Relaxed surfaces of Sc4Zr2Zn3Cu8Be12 (I4/mmm)

Miller indices refer to the conventional cell with roughly a = 8.0 Å, c = 11.2 Å. A slab's termination, or an adsorbate's site, needn't be the most stable one. Unless it was free, the lattice is the bulk crystal's, which may come from another functional.

A (001) slab (24 Be, 16 Cu, 8 Sc, 6 Zn and 4 Zr atoms), relaxed in r2SCAN with the first 24 atoms held:
58
Lattice="7.9447 0 0 0 7.9447 0 0 0 24.9219" pbc="T T F"
Cu 3.972 2.022 10.162
Cu 2.022 3.972 10.162
Cu 5.923 3.972 10.162
Cu 3.972 5.923 10.162
Zn 3.972 0 11.695
Sc 1.675 1.675 11.695
Sc 6.269 1.675 11.695
Zn 0 3.972 11.695
Zn 3.972 3.972 11.695
Sc 1.675 6.269 11.695
Sc 6.269 6.269 11.695
Cu 3.972 2.022 13.227
Cu 2.022 3.972 13.227
Cu 5.923 3.972 13.227
Cu 3.972 5.923 13.227
Be 2.812 0 13.759
Be 5.133 0 13.759
Be 0 2.812 13.759
Be 0 5.133 13.759
Zr 0 0 13.965
Be 1.986 1.986 14.558
Be 5.959 1.986 14.558
Be 1.986 5.959 14.558
Be 5.959 5.959 14.558
Cu 1.875 0 7.609
Cu 6.07 0 7.609
Cu 0 1.875 7.609
Cu 0 6.07 7.609
Be 3.972 1.114 8.109
Be 1.114 3.972 8.109
Be 6.831 3.972 8.109
Be 3.972 6.831 8.109
Zr 3.972 3.972 8.259
Be 2.004 2.004 8.8
Be 5.941 2.004 8.8
Be 2.004 5.941 8.8
Be 5.941 5.941 8.8
Zr 0 0 9.572
Be 2.794 0 9.68
Be 5.151 0 9.68
Be 0 2.794 9.68
Be 0 5.151 9.68
Zr 3.972 3.972 15.209
Be 3.972 1.179 15.378
Be 1.179 3.972 15.378
Be 6.766 3.972 15.378
Be 3.972 6.766 15.378
Cu 1.968 0 15.876
Cu 5.977 0 15.876
Cu 0 1.968 15.876
Cu 0 5.977 15.876
Zn 0 0 17.29
Sc 2.247 2.247 17.38
Sc 5.698 2.247 17.38
Sc 2.247 5.698 17.38
Sc 5.698 5.698 17.38
Zn 3.972 0 17.475
Zn 0 3.972 17.475

A (110) slab (24 Be, 16 Cu, 8 Sc, 6 Zn and 4 Zr atoms), relaxed in r2SCAN with the first 24 atoms held:
58
Lattice="8.0225 0 0 0.1548 8.021 0 0 0 24.8564" pbc="T T F"
Be 2.044 2.005 10.309
Zn 6.056 2.005 10.309
Zn 2.122 6.016 10.309
Be 6.133 6.016 10.309
Sc 4.089 4.011 10.748
Be 4.007 1.145 11.13
Be 1.222 3.984 11.13
Be 6.955 4.037 11.13
Be 4.17 6.876 11.13
Cu 2.06 0.089 11.739
Cu 0.128 2.058 11.739
Cu 8.049 5.963 11.739
Cu 6.118 7.932 11.739
Zn 0 0 13.118
Be 4.011 0 13.118
Sc 5.748 2.319 13.118
Zr 2.468 2.421 13.118
Be 0.077 4.011 13.118
Zr 5.709 5.6 13.118
Sc 2.43 5.702 13.118
Cu 2.06 0.089 14.497
Cu 0.128 2.058 14.497
Cu 8.049 5.963 14.497
Cu 6.118 7.932 14.497
Sc 6.34 1.715 7.499
Sc 1.837 6.306 7.499
Be 4.011 0 7.624
Zr 1.696 1.663 7.576
Be 0.077 4.011 7.624
Zn 4.089 4.011 7.628
Zr 6.482 6.358 7.576
Cu 3.984 1.937 8.887
Cu 2.013 3.946 8.887
Cu 6.164 4.075 8.887
Cu 4.193 6.084 8.887
Be 2.814 0.035 9.486
Be 0.089 2.812 9.486
Be 8.088 5.209 9.486
Be 5.364 7.986 9.486
Sc 0 0 9.801
Be 4.024 1.173 15.038
Be 1.251 4.001 15.038
Be 6.927 4.02 15.038
Be 4.153 6.848 15.038
Sc 4.089 4.011 15.308
Be 2.028 1.99 15.905
Be 6.149 6.032 15.905
Zn 6.107 1.953 16.053
Zn 2.07 6.069 16.053
Sc 0 0 16.422
Be 2.916 0.041 16.611
Be 0.097 2.915 16.611
Be 8.08 5.106 16.611
Be 5.262 7.98 16.611
Cu 3.924 2.081 17.185
Cu 2.157 3.883 17.185
Cu 6.021 4.138 17.185
Cu 4.253 5.94 17.185

A (101) slab (24 Be, 16 Cu, 8 Sc, 6 Zn and 4 Zr atoms), relaxed in r2SCAN with the first 22 atoms held:
58
Lattice="7.9447 0 0 3.9724 6.97 0 0 0 27.0424" pbc="T T F"
Cu 5.923 5.889 11.267
Cu 9.967 5.889 11.267
Cu 7.945 2.549 11.412
Be 7.945 4.79 11.918
Zn 3.972 0.178 12.141
Zn 7.945 0.178 12.141
Be 5.959 3.663 12.141
Be 9.931 3.663 12.141
Be 3.972 2.536 12.364
Cu 3.972 4.777 12.87
Cu 1.95 1.438 13.014
Cu 5.994 1.438 13.014
Sc 6.269 5.839 14.028
Sc 9.62 5.839 14.028
Zr 7.945 3.019 14.111
Be 2.812 3.188 14.228
Be 5.133 3.188 14.228
Be 3.972 1.213 14.271
Cu 7.945 0.326 14.617
Be 1.986 1.399 15.405
Be 5.959 1.399 15.405
Zn 3.972 4.884 15.405
Sc 2.262 3.504 7.539
Sc 5.683 3.504 7.539
Zr 3.972 0.459 7.684
Be 1.164 0.685 7.819
Be 6.78 0.685 7.819
Be 3.972 5.752 7.845
Cu 7.945 4.832 8.179
Zn 7.945 2.438 8.786
Be 5.975 5.926 8.876
Be 9.914 5.926 8.876
Cu 7.945 0.041 9.729
Be 7.945 6.137 10.024
Be 6.768 4.126 10.06
Be 9.122 4.126 10.06
Zr 3.972 4.305 10.116
Sc 2.3 1.487 10.197
Sc 5.645 1.487 10.197
Cu 3.972 2.474 16.144
Be 7.945 1.595 16.51
Be 5.13 6.594 16.543
Be 10.759 6.594 16.543
Zr 7.945 6.735 16.632
Sc 6.287 3.907 16.765
Sc 9.602 3.907 16.765
Cu 1.971 1.342 17.9
Cu 5.973 1.342 17.9
Cu 3.972 5.058 18.064
Be 7.945 0.269 18.322
Be 6.009 6.079 18.538
Be 9.88 6.079 18.538
Zn 3.972 2.647 18.564
Be 7.945 4.984 18.769
Zn 7.945 2.581 18.851
Cu 3.972 0.269 19.168
Cu 5.937 3.933 19.284
Cu 9.952 3.933 19.284

A (112) slab (36 Be, 24 Cu, 12 Sc, 9 Zn and 6 Zr atoms), relaxed in r2SCAN with the first 29 atoms held:
87
Lattice="8.0225 0 0 0 11.2355 0 0 0 25.9749" pbc="T T F"
Cu 1.905 4.239 11.511
Cu 1.905 6.997 11.511
Be 3.856 0 11.599
Be 2.711 1.988 11.573
Be 5.001 1.988 11.626
Sc 7.868 2.369 11.599
Be 3.856 5.618 11.599
Zn 7.868 5.618 11.599
Sc 7.868 8.866 11.599
Be 2.711 9.247 11.573
Be 5.001 9.247 11.626
Cu 5.808 4.239 11.688
Cu 5.808 6.997 11.688
Be 3.861 3.63 12.744
Be 3.861 7.606 12.744
Zr 6.247 0 13.189
Sc 1.504 0 13.291
Cu 3.907 1.379 13.552
Zn 1.812 2.809 13.604
Be 5.823 2.809 13.604
Zn 1.812 8.427 13.604
Be 5.823 8.427 13.604
Cu 3.907 9.856 13.552
Cu 7.739 4.239 13.657
Cu 7.739 6.997 13.657
Sc 2.12 5.618 13.918
Zr 5.399 5.618 14.02
Be 7.786 1.988 14.464
Be 7.786 9.247 14.464
Zn 3.974 0 7.584
Cu 6.098 1.303 7.609
Sc 3.877 3.316 7.597
Sc 3.877 7.92 7.597
Cu 6.098 9.933 7.609
Be 1.076 3.608 7.744
Be 6.874 3.61 7.694
Be 7.973 5.618 7.661
Be 1.076 7.627 7.744
Be 6.874 7.626 7.694
Be 7.979 0 7.778
Cu 1.869 1.326 7.754
Cu 1.869 9.91 7.754
Be 7.978 1.987 8.767
Be 7.978 9.249 8.767
Zr 2.315 5.618 9.159
Sc 5.561 5.618 9.199
Be 1.916 2.813 9.581
Zn 5.865 2.829 9.571
Cu 7.979 4.241 9.591
Cu 7.979 6.995 9.591
Be 1.916 8.422 9.581
Zn 5.865 8.406 9.571
Cu 3.818 1.389 9.664
Cu 3.818 9.846 9.664
Sc 6.216 0 9.956
Zr 1.483 0 10.065
Be 3.848 3.64 10.433
Be 3.848 7.595 10.433
Cu 5.871 1.378 15.533
Cu 5.871 9.857 15.533
Zn 3.79 0 15.602
Sc 3.807 3.267 15.641
Be 0.922 3.641 15.598
Be 6.634 3.625 15.561
Be 7.805 5.618 15.611
Be 0.922 7.594 15.598
Be 6.634 7.611 15.561
Sc 3.807 7.969 15.641
Be 7.788 0 15.655
Cu 1.696 1.371 15.682
Cu 1.696 9.864 15.682
Be 7.797 1.991 16.803
Be 7.797 9.244 16.803
Zr 2.144 5.618 17.162
Sc 5.439 5.618 17.326
Be 1.735 2.818 17.507
Cu 7.831 4.242 17.485
Cu 7.831 6.994 17.485
Be 1.735 8.418 17.507
Cu 3.643 1.377 17.662
Zn 5.771 2.807 17.705
Zn 5.771 8.428 17.705
Cu 3.643 9.859 17.662
Zr 1.4 0 17.935
Sc 5.976 0 17.851
Be 3.639 3.513 18.234
Be 3.639 7.722 18.234

A (001) slab (48 Be, 32 Cu, 16 Sc, 12 Zn and 8 Zr atoms), relaxed in r2SCAN:
116
Lattice="7.9447 0 0 0 15.8894 0 0 0 26.4545" pbc="T T F"
Zn 0 11.898 7.428
Zn 3.972 0.136 7.582
Sc 1.788 9.694 7.628
Sc 6.156 9.694 7.628
Zn 3.972 11.867 7.607
Sc 1.814 14.085 7.556
Sc 6.13 14.085 7.556
Cu 3.972 2.1 9.093
Cu 2.107 3.977 9.138
Cu 5.837 3.977 9.138
Cu 3.972 5.838 9.12
Cu 3.972 9.908 9.075
Cu 2.01 11.911 9.084
Cu 5.935 11.911 9.084
Cu 3.972 13.839 9.097
Be 0 13.081 9.544
Be 0 5.087 9.649
Be 2.832 7.964 9.573
Be 5.113 7.964 9.573
Be 0 10.744 9.563
Be 2.797 15.87 9.607
Be 5.148 15.87 9.607
Be 0 2.883 9.665
Zr 0 7.975 9.713
Zr 0 15.866 9.675
Be 1.979 5.986 10.339
Be 5.966 5.986 10.339
Be 1.977 13.915 10.349
Be 5.967 13.915 10.349
Be 1.985 1.991 10.361
Be 5.96 1.991 10.361
Be 1.98 9.917 10.371
Be 5.965 9.917 10.371
Zr 3.972 11.892 11.031
Zr 3.972 3.987 11.104
Be 3.972 1.163 11.163
Be 1.183 3.984 11.199
Be 6.762 3.984 11.199
Be 3.972 6.799 11.167
Be 3.972 9.109 11.203
Be 1.152 11.917 11.184
Be 6.792 11.917 11.184
Be 3.972 14.726 11.194
Cu 1.925 0.005 11.681
Cu 6.02 0.005 11.681
Cu 0 1.91 11.67
Cu 0 6.034 11.675
Cu 1.933 7.946 11.685
Cu 6.012 7.946 11.685
Cu 0 9.886 11.69
Cu 0 13.958 11.663
Zn 3.972 0.003 13.227
Sc 2.288 2.287 13.227
Sc 5.656 2.287 13.227
Zn 0 3.969 13.227
Sc 2.285 5.659 13.227
Sc 5.66 5.659 13.227
Zn 3.972 7.941 13.227
Zn 0 7.957 13.227
Sc 2.29 10.235 13.227
Sc 5.655 10.235 13.227
Zn 0 11.93 13.227
Sc 2.289 13.607 13.227
Sc 5.656 13.607 13.227
Zn 0 15.876 13.227
Cu 1.925 0.005 14.774
Cu 6.02 0.005 14.774
Cu 0 1.91 14.784
Cu 0 6.034 14.779
Cu 1.933 7.946 14.769
Cu 6.012 7.946 14.769
Cu 0 9.886 14.764
Cu 0 13.958 14.792
Be 3.972 1.163 15.291
Be 1.183 3.984 15.256
Be 6.762 3.984 15.256
Be 3.972 6.799 15.288
Be 3.972 9.109 15.252
Be 1.152 11.917 15.271
Be 6.792 11.917 15.271
Be 3.972 14.726 15.26
Zr 3.972 3.987 15.35
Zr 3.972 11.892 15.424
Be 1.985 1.991 16.093
Be 5.96 1.991 16.093
Be 1.979 5.986 16.116
Be 5.966 5.986 16.116
Be 1.98 9.917 16.084
Be 5.965 9.917 16.084
Be 1.977 13.915 16.106
Be 5.967 13.915 16.106
Zr 0 7.975 16.741
Be 0 2.883 16.789
Be 0 5.087 16.806
Zr 0 15.866 16.779
Be 2.797 15.87 16.847
Be 5.148 15.87 16.847
Be 2.832 7.964 16.881
Be 5.113 7.964 16.881
Be 0 10.744 16.891
Be 0 13.081 16.91
Cu 2.107 3.977 17.316
Cu 5.837 3.977 17.316
Cu 3.972 5.838 17.335
Cu 3.972 2.1 17.361
Cu 3.972 9.908 17.38
Cu 2.01 11.911 17.37
Cu 5.935 11.911 17.37
Cu 3.972 13.839 17.357
Sc 1.788 9.694 18.826
Sc 6.156 9.694 18.826
Zn 3.972 11.867 18.848
Zn 3.972 0.136 18.873
Sc 1.814 14.085 18.899
Sc 6.13 14.085 18.899
Zn 0 11.898 19.026
